Relaxed structures: F-43m ZnTe(110) on R-3m SrCN2(11-20)

4 cells of ZnTe(110) on 3 of SrCN2(11-20), with [1-11] along [1-102]; the film is strained by +2.5% and −3.6% in the plane and −0.2% along its normal. The learned potential PET-MAD placed the film on the substrate, for up to three pairs of terminations. DFT then relaxed up to 6 Å on each side of the interface, with the rest of the substrate held and the rest of the film rigid, and the same atoms of each slab alone.

The interface (30 C, 60 N, 30 Sr, 36 Te and 36 Zn atoms), relaxed in r2SCAN+rVV10:
192
Lattice="8.243 6.2362 0 -8.356 6.2362 0 0 0 51.2" pbc="T T F"
C -5.571 6.248 6.849
C -0.038 6.248 6.849
C 5.495 6.248 6.849
Sr -1.385 3.13 6.938
N -6.584 5.555 6.878
N -1.051 5.555 6.878
N 4.482 5.555 6.878
N -4.557 6.94 6.857
N 0.976 6.94 6.857
N 6.509 6.94 6.857
Sr -4.208 9.366 6.938
Sr 1.324 9.366 6.938
N -3.05 3.634 8.748
N 2.483 3.634 8.748
Sr -8.345 6.241 8.659
Sr -2.812 6.241 8.659
Sr 2.721 6.241 8.659
N -0.341 9.87 8.748
N 0.254 2.61 8.771
C -4.164 3.121 8.765
C 1.369 3.121 8.765
N -2.568 8.847 8.771
N 2.964 8.847 8.771
C -1.454 9.357 8.765
N -6.709 5.734 10.717
N -1.176 5.734 10.717
N 4.357 5.734 10.717
C -5.587 6.236 10.707
C -0.054 6.236 10.707
C 5.479 6.236 10.707
N -4.464 6.739 10.706
N 1.069 6.739 10.706
N 6.602 6.739 10.706
Sr -1.409 3.118 10.758
Sr -4.232 9.355 10.758
Sr 1.301 9.355 10.758
Sr 0 0 12.71
N 0.232 2.61 12.71
C -4.178 3.118 12.71
C 1.355 3.118 12.71
N -3.055 3.626 12.71
N 2.478 3.626 12.71
Sr -2.823 6.236 12.71
Sr 2.71 6.236 12.71
N -2.591 8.846 12.71
N 2.942 8.846 12.71
C -1.468 9.354 12.71
N -0.345 9.863 12.71
Sr -1.411 3.118 14.687
Sr 4.121 3.118 14.687
N -6.712 5.728 14.687
N -1.179 5.728 14.687
N 4.354 5.728 14.687
C -5.589 6.236 14.687
C -0.057 6.236 14.687
C 5.476 6.236 14.687
N -4.467 6.744 14.687
N 1.066 6.744 14.687
N 6.599 6.744 14.687
Sr 1.298 9.354 14.687
Sr 0 0 16.663
N 0.232 2.61 16.663
C -4.178 3.118 16.663
C 1.355 3.118 16.663
N -3.055 3.626 16.663
N 2.478 3.626 16.663
Sr -2.823 6.236 16.663
Sr 2.71 6.236 16.663
N -2.591 8.846 16.663
N 2.942 8.846 16.663
C -1.468 9.354 16.663
N -0.345 9.863 16.663
Sr -1.411 3.118 18.639
Sr 4.121 3.118 18.639
N -6.712 5.728 18.639
N -1.179 5.728 18.639
N 4.354 5.728 18.639
C -5.589 6.236 18.639
C -0.057 6.236 18.639
C 5.476 6.236 18.639
N -4.467 6.744 18.639
N 1.066 6.744 18.639
N 6.599 6.744 18.639
Sr 1.298 9.354 18.639
N 0.306 2.572 20.496
N -2.594 8.857 20.54
C 1.405 3.115 20.583
N -3.09 3.616 20.571
Sr -8.306 6.213 20.605
Sr -2.829 6.24 20.577
Sr 2.739 6.27 20.615
C -1.471 9.351 20.607
N 2.507 3.658 20.668
C 4.021 9.379 20.674
N -0.343 9.845 20.674
N 2.887 8.902 20.77
N -0.972 5.69 22.353
Sr -1.312 3.131 22.475
C 0.127 6.201 22.539
N 4.413 5.723 22.586
C 5.525 6.246 22.568
N -4.475 6.747 22.642
N 6.636 6.771 22.555
Sr -4.194 9.347 22.609
N -6.701 5.693 22.705
C -5.586 6.215 22.679
N 1.228 6.717 22.727
Sr 1.184 9.334 22.775
N -1.897 8.724 23.627
N 0.703 2.668 24.018
N -3.107 3.864 24.121
Sr -2.536 6.298 24.284
C -4.161 3.357 24.428
C -1.322 9.46 24.402
Sr -0.05 0.154 24.532
C 1.679 3.197 24.492
Sr 2.923 6.298 24.579
N 3.003 9.054 24.76
N 2.722 3.727 24.959
N -0.672 10.19 25.178
Zn 3.126 3.007 26.808
Te 5.291 7.31 26.821
Zn 2.994 8.801 26.795
Te 0.862 7.29 26.935
Zn -0.878 9.274 26.973
Te -3.091 7.766 27.059
Te 1.261 1.21 27.225
Zn -0.928 2.442 27.599
Te -5.097 4.255 28.923
Zn -3.168 6.054 29.039
Te 3.151 4.427 29.064
Zn 5.249 5.97 29.092
Te -1.05 4.444 29.181
Zn 1.08 5.994 29.168
Te -0.999 10.648 29.179
Zn -7.111 5.886 29.296
Zn 3.207 2.891 31.221
Zn 3.156 9.111 31.202
Te 1.145 1.285 31.327
Zn -0.98 2.834 31.283
Te -3.117 7.473 31.264
Te 1.07 7.516 31.29
Te 5.207 7.477 31.254
Zn -1.04 9.057 31.267
Te -5.132 4.367 33.407
Te -0.982 4.367 33.407
Te 3.168 4.367 33.407
Zn -7.212 5.961 33.407
Zn -3.062 5.961 33.407
Zn 1.088 5.961 33.407
Zn 5.238 5.961 33.407
Te -1.039 10.604 33.407
Te 1.121 1.249 35.555
Zn -0.959 2.843 35.555
Zn 3.191 2.843 35.555
Te -3.085 7.485 35.555
Te 1.064 7.485 35.555
Te 5.214 7.485 35.555
Zn -1.015 9.079 35.555
Zn 3.134 9.079 35.555
Te -5.132 4.367 37.702
Te -0.982 4.367 37.702
Te 3.168 4.367 37.702
Zn -7.212 5.961 37.702
Zn -3.062 5.961 37.702
Zn 1.088 5.961 37.702
Zn 5.238 5.961 37.702
Te -1.039 10.604 37.702
Zn -0.957 2.826 39.817
Zn 3.193 2.826 39.817
Zn -1.013 9.062 39.817
Zn 3.137 9.062 39.817
Te 1.122 1.225 39.87
Te -3.085 7.461 39.87
Te 1.065 7.461 39.87
Te 5.215 7.461 39.87
Te -5.131 4.369 41.961
Te -0.981 4.369 41.961
Te 3.168 4.369 41.961
Te -1.038 10.605 41.961
Zn -7.211 5.974 42.076
Zn -3.061 5.974 42.076
Zn 1.089 5.974 42.076
Zn 5.238 5.974 42.076
Zn -0.957 2.36 43.571
Zn -5.163 8.596 43.571
Zn -1.014 8.596 43.571
Zn 3.136 8.596 43.571
Te 1.119 1.081 44.33
Te -3.087 7.317 44.33
Te 1.063 7.317 44.33
Te 5.212 7.317 44.33

The strained slab of F-43m ZnTe(110) alone (36 Te and 36 Zn atoms), relaxed in r2SCAN+rVV10:
72
Lattice="8.243 6.2362 0 -8.356 6.2362 0 0 0 30.72" pbc="T T F"
Te 1.119 1.075 6.589
Te -3.088 7.309 6.587
Te 1.063 7.311 6.59
Te 5.213 7.31 6.588
Zn -0.958 2.354 7.344
Zn -5.165 8.589 7.343
Zn -1.015 8.59 7.346
Zn 3.135 8.59 7.345
Zn -7.214 5.964 8.841
Zn -3.064 5.964 8.84
Zn 1.086 5.963 8.839
Zn 5.237 5.964 8.84
Te -5.135 4.359 8.956
Te -0.985 4.357 8.955
Te 3.166 4.357 8.956
Te -1.041 10.594 8.955
Te -3.086 7.452 11.049
Te 1.063 7.45 11.048
Te 5.213 7.45 11.049
Te 1.119 1.215 11.051
Zn -0.959 2.815 11.096
Zn 3.191 2.814 11.096
Zn -1.016 9.05 11.095
Zn 3.135 9.052 11.095
Te -5.134 4.353 13.21
Te -0.984 4.353 13.21
Te 3.166 4.353 13.21
Zn -7.214 5.947 13.21
Zn -3.064 5.947 13.21
Zn 1.086 5.947 13.21
Zn 5.236 5.947 13.21
Te -1.041 10.59 13.21
Te 1.119 1.235 15.358
Zn -0.961 2.829 15.358
Zn 3.189 2.829 15.358
Te -3.087 7.471 15.358
Te 1.062 7.471 15.358
Te 5.212 7.471 15.358
Zn -1.017 9.065 15.358
Zn 3.132 9.065 15.358
Te -5.134 4.353 17.505
Te -0.984 4.353 17.505
Te 3.166 4.353 17.505
Zn -7.214 5.947 17.505
Zn -3.064 5.947 17.505
Zn 1.086 5.947 17.505
Zn 5.236 5.947 17.505
Te -1.041 10.59 17.505
Zn -0.959 2.812 19.62
Zn 3.191 2.812 19.62
Zn -1.015 9.048 19.62
Zn 3.135 9.048 19.62
Te 1.12 1.211 19.673
Te -3.087 7.447 19.673
Te 1.063 7.447 19.673
Te 5.213 7.447 19.673
Te -5.133 4.355 21.764
Te -0.983 4.355 21.764
Te 3.166 4.355 21.764
Te -1.04 10.591 21.764
Zn -7.213 5.96 21.879
Zn -3.063 5.96 21.879
Zn 1.087 5.96 21.879
Zn 5.237 5.96 21.879
Zn -0.959 2.346 23.374
Zn -5.165 8.582 23.374
Zn -1.016 8.582 23.374
Zn 3.134 8.582 23.374
Te 1.117 1.067 24.133
Te -3.089 7.303 24.133
Te 1.061 7.303 24.133
Te 5.21 7.303 24.133
